Relaxed structures from a DFT study of interstitial H in amorphous InGaZnO4

They can include metastable forms and reference structures, such as a clean host or a free molecule. Learned potentials proposed many of the starting structures, and made any amorphous part.

A periodic cell (Ga24HIn24O96Zn24, charge +1), relaxed in r2SCAN:
169
Lattice="12.9591 0 0 0 12.9591 0 0 0 12.9591" pbc="T T T"
O 7.512 0.407 0.126
O 10.395 0.626 0.261
O 3.32 5.765 0.289
Zn 1.112 10.164 0.26
In 5.354 6.181 0.393
Zn 11.232 9.796 0.549
In 10.226 2.66 0.617
Zn 8.73 8.297 0.801
In 11.989 6.911 0.972
O 0.435 0.943 1.139
O 2.752 9.69 1.14
Zn 11.825 12.738 1.145
O 7.631 6.789 1.198
O 9.611 4.524 1.272
O 12.586 10.959 1.328
O 6.628 2.559 1.521
In 2.502 4.316 1.586
O 10.44 8.327 1.567
In 4.316 11.037 1.616
O 3.459 12.922 1.614
O 6.036 9.608 1.657
O 8.923 11.397 1.686
Ga 7.061 0.824 1.886
O 3.972 2.938 2.032
Zn 1.617 12.649 2.128
O 0.79 7.038 2.24
O 5.578 5.365 2.267
Ga 7.319 10.807 2.318
O 0.609 3.966 2.428
O 6.142 12.271 2.441
O 10.931 2.518 2.638
Ga 5.601 3.563 2.677
In 2.257 8.377 2.653
Ga 3.643 1.346 2.83
O 11.464 6.006 2.96
Ga 7.623 6.293 2.998
O 4.126 7.692 3.05
O 8.47 0.948 3.069
In 12.879 2.05 3.095
Zn 9.826 12.478 3.192
O 11.708 12.593 3.186
In 10.152 4.342 3.327
Ga 0.36 5.585 3.283
Ga 12.543 10.925 3.267
O 1.407 11.181 3.341
O 1.909 1.263 3.511
O 2.813 5.234 3.551
Zn 10.599 7.86 3.643
O 8.099 4.61 3.659
Ga 4.553 6.011 3.846
O 4.194 10.703 3.821
In 5.489 9.006 3.917
O 7.379 9.974 3.92
O 11.857 9.402 3.985
O 5.029 1.318 4.071
O 6.304 6.961 4.148
O 8.79 7.313 4.145
Zn 5.108 12.345 4.43
O 5.343 4.115 4.471
O 1.948 8.875 4.688
Ga 2.432 10.803 4.922
In 8.057 1.058 5.033
O 0.5 5.481 5.105
O 9.42 12.072 5.146
O 12.925 1.729 5.182
Zn 7.153 4.48 5.313
O 10.826 4.074 5.388
O 3.037 12.593 5.408
Ga 1.743 1.143 5.46
Zn 8.14 10.647 5.497
In 2.392 4.743 5.612
O 11.277 7.246 5.617
Ga 7.474 7.647 5.568
O 4.015 6.251 5.741
O 6.729 12.424 5.658
In 12.872 8.926 5.789
In 4.852 2.541 5.898
O 2.742 2.695 5.9
O 0.657 10.923 5.95
O 7.058 2.612 6.022
Ga 11.814 5.501 5.954
O 5.981 8.784 6.036
Zn 11.441 2.344 6.213
In 3.022 8.063 6.369
O 9.569 1.48 6.543
O 8.648 8.945 6.479
O 7.095 6.01 6.58
O 3.433 10.15 6.642
Ga 9.924 12.58 6.849
Ga 10.226 8.025 6.932
O 1.135 7.929 7.182
O 1.392 0.355 7.312
O 11.375 9.412 7.285
O 4.757 0.967 7.395
Ga 5.333 5.988 7.367
Ga 0.133 11.887 7.367
Ga 6.376 12.801 7.412
O 4.83 4.157 7.532
In 3.359 12.146 7.476
O 11.521 12.781 7.648
Zn 8.141 2.439 7.675
O 2.067 5.086 7.715
O 12.157 5.488 7.746
O 8.668 11.741 7.94
O 4.299 7.454 8.014
In 5.315 9.428 7.977
O 12.431 2.48 8.139
O 9.612 6.859 8.192
O 5.384 11.499 8.194
Zn 8.08 5.709 8.445
Zn 8.552 9.8 8.356
O 7.122 1.002 8.621
Zn 1.351 1.781 8.637
Ga 3.341 4.21 8.668
In 0.817 6.557 8.665
O 8.331 3.842 8.891
Ga 12.157 4.097 8.901
Zn 11.863 9.55 9.148
O 0.097 11.079 9.086
O 6.236 6.067 9.164
O 7.004 9.102 9.196
Zn 11.606 1.015 9.254
O 2.991 2.51 9.265
In 4.949 1.622 9.435
O 2.735 12.283 9.467
Zn 8.531 0.019 9.575
H 5.462 12.135 9.608
O 9.849 1.435 9.8
O 12.281 7.716 9.829
O 9.912 9.308 9.823
O 4.109 9.437 9.819
O 10.784 4.424 10.113
In 4.022 7.391 10.144
Ga 9.37 3.173 10.247
O 0.434 4.665 10.18
O 3.858 5.161 10.211
In 10.314 7.043 10.172
Ga 1.066 12.084 10.265
O 0.333 0.858 10.428
Zn 5.9 4.635 10.431
O 1.979 7.072 10.434
Zn 7.014 7.621 10.397
O 5.234 12.695 10.424
O 5.864 2.748 10.812
O 8.455 6.448 10.822
In 3.689 11.075 10.935
O 8.196 11.822 11.1
Ga 9.041 10.141 11.195
Zn 0.476 7.678 11.453
Ga 12.017 4.829 11.647
In 2.178 5.119 11.566
O 5.431 7.617 11.779
O 1.734 11.281 11.764
Zn 6.413 12.319 11.916
O 8.774 3.221 11.983
O 10.759 6.201 12.204
O 7.932 9.116 12.242
In 0.624 1.965 12.289
O 11.879 3.13 12.349
O 6.548 4.852 12.314
O 10.293 10.917 12.303
Zn 6.801 2.845 12.508
O 0.355 5.873 12.54
O 5.075 11.001 12.509
O 2.081 3.318 12.619
In 8.618 5.397 12.649
Zn 6.002 9.267 12.66
O 12.774 8.699 12.856
Ga 9.124 12.309 12.925

A periodic cell (Ga24HIn24O96Zn24, charge +1), relaxed in HSE06:
169
Lattice="12.9591 0 0 0 12.9591 0 0 0 12.9591" pbc="T T T"
O 7.494 0.407 0.133
O 10.377 0.627 0.287
O 3.327 5.747 0.268
Zn 1.121 10.153 0.254
In 5.353 6.157 0.367
Zn 11.256 9.8 0.535
In 10.247 2.659 0.604
Zn 8.741 8.288 0.796
In 12.008 6.92 0.96
O 0.429 0.953 1.147
O 7.654 6.775 1.202
O 2.737 9.693 1.182
Zn 11.821 12.746 1.168
O 9.606 4.497 1.261
O 12.603 10.961 1.327
O 6.615 2.562 1.524
O 10.462 8.323 1.548
In 2.516 4.324 1.575
In 4.299 11.034 1.62
O 3.448 12.912 1.626
O 6.007 9.627 1.661
O 8.884 11.405 1.691
Ga 7.06 0.834 1.891
O 3.961 2.934 2.019
O 5.551 5.375 2.247
O 0.796 7.05 2.244
Zn 1.608 12.657 2.152
Ga 7.282 10.822 2.321
O 0.636 3.98 2.419
O 6.125 12.292 2.442
O 10.967 2.534 2.619
Ga 5.58 3.577 2.656
In 2.258 8.376 2.679
Ga 3.64 1.347 2.824
O 11.473 6 2.936
Ga 7.648 6.321 3.003
O 8.451 0.953 3.092
In 12.904 2.086 3.094
O 4.117 7.71 3.091
Zn 9.794 12.463 3.202
O 11.673 12.554 3.184
In 10.17 4.338 3.307
Ga 0.366 5.591 3.271
Ga 12.535 10.912 3.261
O 1.385 11.2 3.374
O 1.913 1.276 3.511
O 2.828 5.231 3.545
Zn 10.615 7.856 3.637
O 8.142 4.654 3.666
Ga 4.558 6.021 3.842
O 4.188 10.708 3.827
In 5.476 9.017 3.938
O 7.343 10 3.924
O 11.872 9.394 4.001
O 5.002 1.321 4.08
O 6.309 6.966 4.135
O 8.785 7.365 4.138
Zn 5.111 12.348 4.424
O 5.351 4.114 4.452
O 1.947 8.882 4.7
Ga 2.425 10.804 4.932
In 8.047 1.047 5.048
O 0.511 5.469 5.087
O 12.936 1.728 5.167
O 9.407 12.059 5.16
Zn 7.155 4.473 5.288
O 10.85 4.069 5.365
O 3.024 12.591 5.426
Ga 1.752 1.153 5.461
Zn 8.166 10.612 5.491
In 2.402 4.755 5.603
O 11.279 7.229 5.619
Ga 7.47 7.648 5.564
O 4.01 6.263 5.74
O 6.718 12.448 5.671
In 12.875 8.932 5.804
In 4.85 2.548 5.889
O 2.749 2.712 5.884
Ga 11.831 5.491 5.943
O 7.05 2.61 6.015
O 5.986 8.781 6.039
O 0.673 10.905 5.995
Zn 11.448 2.337 6.203
In 3.022 8.066 6.377
O 9.562 1.468 6.532
O 8.655 8.925 6.49
O 7.096 6.01 6.564
O 3.44 10.141 6.65
Ga 10.232 8 6.934
Ga 9.923 12.576 6.852
O 1.139 7.912 7.171
O 1.396 0.363 7.319
O 11.378 9.383 7.292
O 4.74 0.985 7.407
Ga 5.342 5.994 7.364
Ga 0.137 11.902 7.378
Ga 6.335 12.82 7.409
O 4.825 4.171 7.517
In 3.349 12.137 7.476
O 11.528 12.798 7.623
Zn 8.129 2.422 7.674
O 2.07 5.092 7.705
O 12.169 5.475 7.735
O 4.312 7.456 8.017
In 5.317 9.432 7.977
O 8.712 11.722 7.961
O 12.435 2.484 8.152
O 9.617 6.858 8.214
O 5.366 11.502 8.185
Zn 8.093 5.686 8.409
Zn 8.559 9.785 8.368
O 7.119 0.985 8.615
Zn 1.354 1.78 8.651
Ga 3.343 4.22 8.655
In 0.814 6.553 8.653
O 8.366 3.83 8.875
Ga 12.162 4.101 8.903
O 0.068 11.104 9.1
O 6.263 6.05 9.151
O 6.995 9.096 9.188
Zn 11.852 9.552 9.152
Zn 11.611 1.013 9.251
O 2.997 2.525 9.261
In 4.93 1.62 9.444
O 2.726 12.261 9.459
Zn 8.536 0.005 9.569
H 5.442 12.144 9.603
O 9.855 1.423 9.807
O 12.272 7.706 9.819
O 4.111 9.433 9.818
O 9.906 9.306 9.854
O 10.798 4.405 10.118
In 4.007 7.398 10.137
Ga 9.384 3.162 10.242
O 0.437 4.675 10.177
O 3.856 5.172 10.199
In 10.308 7.054 10.188
Ga 1.066 12.082 10.272
Zn 5.893 4.631 10.428
O 1.977 7.065 10.415
Zn 7.006 7.601 10.378
O 5.218 12.696 10.417
O 0.347 0.855 10.45
O 5.856 2.741 10.801
O 8.469 6.486 10.875
In 3.685 11.066 10.923
O 8.191 11.826 11.115
Ga 9.032 10.149 11.217
Zn 0.462 7.654 11.436
Ga 12.026 4.826 11.645
In 2.179 5.115 11.555
O 1.745 11.26 11.749
O 5.416 7.606 11.775
Zn 6.399 12.311 11.916
O 8.784 3.22 11.974
O 10.78 6.194 12.201
In 0.631 1.966 12.303
O 11.896 3.129 12.35
O 6.559 4.847 12.306
O 7.924 9.143 12.27
O 10.279 10.924 12.323
Zn 6.812 2.838 12.498
O 0.365 5.87 12.535
O 5.052 10.997 12.503
O 2.075 3.323 12.608
In 8.624 5.385 12.655
Zn 5.992 9.263 12.664
O 12.785 8.694 12.84
Ga 9.109 12.315 12.938

A periodic cell (Ga24HIn24O96Zn24, net moment 1 μB), relaxed in r2SCAN:
169
Lattice="12.9591 0 0 0 12.9591 0 0 0 12.9591" pbc="T T T"
O 7.57 0.431 0.151
O 10.429 0.611 0.226
Zn 1.173 10.177 0.202
O 3.332 5.766 0.282
In 5.365 6.184 0.386
Zn 11.28 9.794 0.526
In 10.246 2.645 0.588
Zn 8.764 8.291 0.799
In 12.016 6.909 0.958
O 0.458 0.937 1.136
O 2.77 9.685 1.146
Zn 11.845 12.732 1.14
O 7.668 6.781 1.2
O 9.626 4.499 1.266
O 12.633 10.96 1.3
O 6.637 2.563 1.508
In 2.521 4.315 1.579
O 10.478 8.331 1.554
In 4.352 11.029 1.57
O 3.485 12.912 1.632
O 6.082 9.579 1.668
O 8.949 11.388 1.689
Ga 7.086 0.833 1.896
O 3.982 2.932 2.041
Zn 1.643 12.639 2.12
O 0.805 7.024 2.228
O 5.591 5.362 2.258
Ga 7.341 10.803 2.322
O 0.623 3.965 2.413
O 6.17 12.271 2.439
O 10.951 2.498 2.611
In 2.27 8.371 2.638
Ga 5.614 3.56 2.673
Ga 3.665 1.337 2.843
O 11.474 5.993 2.949
Ga 7.648 6.29 2.997
O 4.14 7.685 3.034
O 8.479 0.952 3.099
In 12.898 2.052 3.085
Ga 12.56 10.907 3.243
Zn 9.827 12.467 3.213
O 11.71 12.566 3.172
In 10.169 4.315 3.317
Ga 0.371 5.578 3.276
O 1.418 11.175 3.334
O 1.921 1.265 3.503
O 2.828 5.233 3.54
Zn 10.62 7.848 3.63
O 8.121 4.61 3.661
Ga 4.571 6.011 3.835
O 4.209 10.697 3.792
In 5.503 9.008 3.896
O 7.392 9.983 3.933
O 11.872 9.387 3.966
O 5.059 1.314 4.077
O 6.323 6.966 4.133
O 8.81 7.318 4.136
Zn 5.117 12.332 4.431
O 5.361 4.114 4.467
O 1.933 8.849 4.663
Ga 2.445 10.791 4.904
In 8.038 1.032 5.063
O 0.514 5.466 5.095
O 12.934 1.75 5.172
O 9.407 12.055 5.154
Zn 7.17 4.468 5.313
O 10.842 4.044 5.377
O 3.053 12.597 5.374
Ga 1.752 1.152 5.452
Zn 8.086 10.665 5.539
In 2.416 4.745 5.604
O 11.296 7.223 5.61
Ga 7.488 7.658 5.553
O 4.029 6.264 5.722
O 6.717 12.413 5.711
In 12.887 8.917 5.774
In 4.87 2.538 5.918
O 2.762 2.701 5.874
Ga 11.826 5.473 5.945
O 0.656 10.918 5.925
O 7.067 2.614 6.038
O 5.996 8.79 6.028
Zn 11.443 2.298 6.24
In 3.027 8.065 6.355
O 9.567 1.459 6.545
O 8.662 8.939 6.474
O 7.107 6.018 6.558
O 3.399 10.143 6.571
Ga 10.242 8.017 6.913
Ga 9.934 12.561 6.85
O 1.139 7.912 7.171
O 1.395 0.372 7.268
O 11.39 9.401 7.272
Ga 0.157 11.891 7.345
O 4.747 0.993 7.424
Ga 5.343 6.006 7.35
In 3.374 12.139 7.431
O 4.835 4.185 7.503
Ga 6.313 12.788 7.479
O 11.554 12.802 7.586
Zn 8.135 2.395 7.709
O 2.092 5.088 7.704
O 12.178 5.434 7.734
O 4.305 7.464 8.001
In 5.346 9.424 7.987
O 8.731 11.707 7.972
O 12.4 2.411 8.2
O 9.639 6.856 8.181
O 5.307 11.467 8.158
Zn 8.092 5.724 8.406
Zn 8.589 9.779 8.357
O 7.13 0.965 8.646
In 0.823 6.533 8.65
Zn 1.371 1.723 8.673
Ga 3.366 4.209 8.661
O 8.365 3.867 8.841
Ga 12.169 4.055 8.908
O 6.26 6.095 9.138
Zn 11.875 9.544 9.136
O 0.11 11.075 9.065
O 7.041 9.091 9.198
Zn 11.59 0.916 9.311
O 2.983 2.533 9.279
O 2.716 12.308 9.382
In 4.903 1.558 9.531
Zn 8.529 12.952 9.593
O 9.808 1.484 9.71
O 12.295 7.702 9.812
O 9.94 9.293 9.833
O 4.124 9.452 9.805
O 10.8 4.442 10.114
In 4.028 7.419 10.14
Ga 9.363 3.214 10.227
O 0.45 4.654 10.17
O 3.882 5.18 10.197
In 10.331 7.025 10.166
Ga 1.116 12.041 10.258
O 0.408 0.843 10.435
Zn 5.937 4.666 10.399
O 1.99 7.063 10.415
Zn 7.042 7.614 10.405
H 11.123 12.51 10.355
O 5.962 2.801 10.731
O 8.476 6.42 10.811
In 3.867 11.212 10.816
O 5.004 12.957 10.8
O 8.197 11.82 11.133
Ga 9.044 10.14 11.187
Zn 0.497 7.678 11.433
In 2.203 5.114 11.549
Ga 12.04 4.822 11.642
O 1.845 11.255 11.719
O 5.454 7.607 11.77
Zn 6.382 12.442 11.928
O 8.794 3.227 11.969
O 10.779 6.195 12.21
O 7.97 9.067 12.219
In 0.666 1.951 12.283
O 11.912 3.116 12.333
O 6.564 4.862 12.313
O 10.307 10.903 12.299
Zn 6.792 2.845 12.477
O 0.378 5.87 12.525
O 5.146 10.957 12.513
O 2.104 3.323 12.616
Zn 6.044 9.262 12.646
In 8.631 5.389 12.652
O 12.816 8.7 12.841
Ga 9.136 12.3 12.926

A periodic cell (Ga24HIn24O96Zn24, net moment 1 μB), relaxed in HSE06:
169
Lattice="12.9591 0 0 0 12.9591 0 0 0 12.9591" pbc="T T T"
O 7.545 0.438 0.154
Zn 1.183 10.169 0.194
O 10.409 0.615 0.255
O 3.338 5.744 0.259
In 5.363 6.155 0.356
Zn 11.303 9.8 0.511
In 10.266 2.647 0.577
Zn 8.775 8.278 0.794
In 12.035 6.918 0.944
O 0.451 0.949 1.139
O 7.69 6.766 1.2
O 2.756 9.69 1.182
Zn 11.841 12.74 1.159
O 9.627 4.48 1.252
O 12.649 10.964 1.299
O 6.625 2.569 1.515
O 10.5 8.328 1.531
In 2.532 4.318 1.566
In 4.335 11.027 1.577
O 3.474 12.904 1.643
O 6.054 9.597 1.677
O 8.909 11.399 1.689
Ga 7.084 0.845 1.902
O 3.971 2.927 2.026
Zn 1.633 12.648 2.14
O 5.562 5.374 2.238
O 0.813 7.035 2.226
Ga 7.306 10.819 2.325
O 0.648 3.978 2.402
O 6.154 12.293 2.44
O 10.983 2.519 2.594
Ga 5.592 3.575 2.654
In 2.267 8.375 2.662
Ga 3.66 1.339 2.837
O 11.486 5.991 2.925
Ga 7.669 6.318 2.999
O 8.462 0.956 3.12
In 12.92 2.086 3.079
O 4.126 7.706 3.082
Ga 12.554 10.899 3.238
Zn 9.799 12.454 3.22
O 11.678 12.532 3.166
In 10.186 4.319 3.295
Ga 0.38 5.585 3.262
O 1.398 11.195 3.362
O 1.922 1.278 3.501
O 2.841 5.229 3.534
Zn 10.633 7.849 3.622
O 8.161 4.653 3.664
Ga 4.572 6.022 3.831
O 4.205 10.704 3.799
In 5.492 9.02 3.915
O 7.36 10.011 3.939
O 11.884 9.383 3.978
O 5.029 1.318 4.087
O 6.326 6.972 4.119
O 8.804 7.368 4.125
O 5.366 4.114 4.449
Zn 5.124 12.338 4.426
O 1.925 8.857 4.672
Ga 2.435 10.794 4.915
In 8.04 1.027 5.077
O 0.525 5.457 5.077
O 12.939 1.745 5.151
O 9.404 12.054 5.17
Zn 7.169 4.466 5.286
O 10.864 4.052 5.352
O 3.036 12.598 5.39
Ga 1.756 1.159 5.45
Ga 7.483 7.661 5.548
Zn 8.109 10.649 5.536
In 2.424 4.755 5.595
O 11.294 7.214 5.608
O 4.022 6.275 5.721
O 6.716 12.44 5.717
In 12.887 8.928 5.787
In 4.868 2.541 5.91
O 2.767 2.715 5.861
Ga 11.844 5.473 5.932
O 7.062 2.614 6.025
O 5.998 8.785 6.031
O 0.659 10.909 5.962
Zn 11.452 2.311 6.22
In 3.026 8.069 6.357
O 9.568 1.456 6.543
O 7.109 6.019 6.544
O 8.667 8.924 6.482
O 3.391 10.136 6.57
Ga 10.244 7.996 6.913
Ga 9.934 12.565 6.861
O 1.144 7.901 7.159
O 1.391 0.38 7.271
Ga 5.353 6.011 7.348
O 11.391 9.372 7.278
O 4.741 1.008 7.437
Ga 0.157 11.903 7.36
In 3.368 12.132 7.428
O 4.829 4.197 7.488
Ga 6.292 12.803 7.476
O 11.549 12.797 7.605
Zn 8.114 2.39 7.703
O 2.092 5.093 7.692
O 12.186 5.442 7.723
O 4.318 7.466 8.003
In 5.354 9.422 7.989
O 8.759 11.692 7.985
O 5.297 11.46 8.114
O 12.423 2.442 8.18
O 9.639 6.858 8.2
Zn 8.107 5.694 8.381
Zn 8.597 9.766 8.368
O 7.14 0.95 8.637
Ga 3.367 4.219 8.646
In 0.825 6.536 8.637
Zn 1.371 1.737 8.666
O 8.404 3.846 8.836
Ga 12.176 4.072 8.901
O 6.285 6.073 9.126
Zn 11.868 9.545 9.137
O 0.094 11.087 9.078
O 7.036 9.084 9.192
Zn 11.61 0.944 9.294
O 2.985 2.546 9.271
O 2.71 12.288 9.37
In 4.875 1.551 9.543
Zn 8.538 12.941 9.591
O 9.841 1.442 9.777
O 12.287 7.694 9.803
O 4.137 9.451 9.806
O 9.934 9.296 9.862
O 10.816 4.414 10.116
In 4.014 7.429 10.134
Ga 9.388 3.18 10.224
O 0.454 4.67 10.164
O 3.876 5.19 10.183
In 10.325 7.04 10.178
Ga 1.117 12.044 10.258
Zn 5.925 4.655 10.395
O 1.99 7.06 10.396
Zn 7.032 7.594 10.389
O 0.399 0.835 10.453
H 11.123 12.331 10.564
O 5.938 2.789 10.728
In 3.856 11.203 10.813
O 5.002 12.933 10.773
O 8.491 6.453 10.856
O 8.192 11.822 11.149
Ga 9.035 10.146 11.211
Zn 0.484 7.654 11.416
In 2.203 5.11 11.535
Ga 12.048 4.82 11.636
O 1.852 11.244 11.704
O 5.438 7.597 11.766
Zn 6.365 12.425 11.931
O 8.804 3.225 11.961
O 10.802 6.191 12.201
O 7.961 9.093 12.248
In 0.666 1.95 12.289
O 11.927 3.119 12.336
O 6.575 4.854 12.303
O 10.298 10.917 12.313
Zn 6.807 2.834 12.465
O 0.388 5.867 12.518
O 5.119 10.951 12.516
O 2.094 3.325 12.601
In 8.637 5.374 12.651
Zn 6.031 9.258 12.654
O 12.828 8.697 12.823
Ga 9.115 12.313 12.936

A periodic cell (Ga24HIn24O96Zn24, charge -1), relaxed in r2SCAN:
169
Lattice="12.9591 0 0 0 12.9591 0 0 0 12.9591" pbc="T T T"
O 7.558 0.452 0.16
O 10.415 0.607 0.22
Zn 1.182 10.175 0.21
O 3.318 5.749 0.288
In 5.351 6.159 0.393
Zn 11.291 9.78 0.545
In 10.233 2.646 0.582
Zn 8.77 8.296 0.799
In 12.024 6.905 0.974
O 0.469 0.93 1.099
Zn 11.856 12.724 1.095
O 7.672 6.784 1.212
O 2.785 9.695 1.154
O 9.613 4.49 1.296
O 12.64 10.958 1.306
O 6.612 2.58 1.507
In 2.504 4.297 1.577
O 10.479 8.323 1.571
In 4.379 11.036 1.593
O 3.506 12.917 1.632
O 6.13 9.599 1.714
O 8.95 11.432 1.733
Ga 7.082 0.857 1.903
O 3.976 2.936 2.039
Zn 1.655 12.646 2.095
O 0.818 7.012 2.238
O 5.601 5.355 2.27
O 0.62 3.945 2.424
Ga 7.368 10.83 2.409
O 6.183 12.291 2.473
O 10.957 2.485 2.598
In 2.28 8.368 2.636
Ga 5.602 3.55 2.706
Ga 3.673 1.341 2.846
O 11.487 5.978 2.955
Ga 7.656 6.277 3.006
O 4.153 7.691 3.036
O 8.476 1.05 3.091
In 12.893 2.014 3.086
O 11.761 12.619 3.147
Zn 9.861 12.586 3.179
In 10.177 4.295 3.336
Ga 0.381 5.562 3.284
Ga 12.575 10.936 3.255
O 1.436 11.194 3.327
O 1.93 1.259 3.498
O 2.84 5.225 3.539
Zn 10.625 7.846 3.634
O 8.13 4.606 3.696
Ga 4.58 6.013 3.838
O 4.219 10.71 3.801
In 5.506 9.018 3.925
O 11.882 9.402 3.958
O 7.383 10.015 4.025
O 5.074 1.358 4.069
O 6.33 6.973 4.132
O 8.816 7.313 4.121
O 5.371 4.119 4.495
Zn 5.122 12.363 4.458
O 1.943 8.854 4.656
Ga 2.457 10.808 4.907
O 9.409 12.117 5.041
In 8.03 1.08 5.065
O 0.537 5.449 5.101
O 0.011 1.774 5.177
O 10.866 4.012 5.381
Zn 7.186 4.459 5.354
O 3.094 12.62 5.376
Ga 1.78 1.164 5.455
In 2.442 4.731 5.609
O 11.318 7.197 5.597
Ga 7.487 7.658 5.552
Zn 8.092 10.732 5.623
O 4.025 6.271 5.72
O 6.685 12.5 5.704
In 12.892 8.917 5.766
O 2.812 2.692 5.882
Ga 11.847 5.442 5.945
O 0.665 10.92 5.886
In 4.922 2.52 5.968
O 7.098 2.638 6.121
O 5.959 8.748 6.055
Zn 11.469 2.231 6.285
In 3.03 8.086 6.351
O 9.561 1.45 6.55
O 8.669 8.861 6.464
O 7.082 6.03 6.57
O 3.39 10.167 6.571
Ga 9.927 12.536 6.764
Ga 10.252 7.977 6.898
O 1.14 7.906 7.16
O 1.434 0.373 7.263
Ga 5.313 6.02 7.345
O 11.384 9.378 7.255
Ga 0.178 11.911 7.3
In 3.45 12.17 7.435
O 11.579 12.847 7.389
O 4.872 0.977 7.488
O 4.828 4.197 7.52
O 8.551 11.543 7.574
Ga 6.5 12.689 7.551
O 2.093 5.075 7.708
O 12.187 5.42 7.737
Zn 8.218 2.351 7.83
O 4.264 7.467 8.002
In 5.355 9.401 8.018
O 12.403 2.403 8.204
O 9.648 6.837 8.185
O 5.351 11.442 8.16
Zn 8.593 9.719 8.337
Zn 8.043 5.795 8.4
In 0.826 6.528 8.645
O 7.322 0.825 8.743
Zn 1.314 1.726 8.68
Ga 3.357 4.183 8.672
O 8.196 3.947 8.886
Ga 12.144 4.039 8.918
O 0.089 11.094 9.012
Zn 11.848 9.567 9.122
O 6.201 6.159 9.17
O 7.052 9.076 9.221
Zn 11.474 0.795 9.282
O 2.963 2.499 9.268
O 2.728 12.263 9.373
In 4.892 1.526 9.557
O 9.833 1.779 9.599
Zn 8.849 0.025 9.701
H 10.443 12.325 9.722
O 12.299 7.716 9.812
O 9.929 9.291 9.826
O 4.145 9.421 9.838
O 10.787 4.583 10.1
In 4.06 7.376 10.146
Ga 9.311 3.39 10.231
O 0.438 4.628 10.179
O 3.874 5.145 10.21
In 10.343 6.995 10.166
Ga 1.107 12.027 10.224
O 0.346 0.798 10.422
Zn 5.982 4.646 10.358
O 1.998 7.051 10.412
Zn 7.059 7.639 10.48
O 5.948 2.788 10.734
O 8.482 6.411 10.828
In 3.853 11.183 10.841
O 4.947 -0.001 10.862
Ga 9.046 10.151 11.185
O 8.171 11.815 11.182
Zn 0.506 7.684 11.428
In 2.195 5.1 11.546
Ga 12.036 4.84 11.65
O 1.818 11.221 11.691
O 5.447 7.611 11.816
Zn 6.385 12.44 11.913
O 8.784 3.276 11.986
In 0.635 1.941 12.235
O 7.971 9.038 12.201
O 11.888 3.127 12.314
O 6.556 4.866 12.301
O 10.777 6.206 12.252
O 10.277 10.87 12.352
Zn 6.78 2.851 12.481
O 0.383 5.875 12.524
O 5.15 10.943 12.535
O 2.073 3.308 12.61
In 8.623 5.404 12.689
Zn 6.06 9.261 12.694
O 12.831 8.69 12.855
Ga 9.113 12.288 12.949
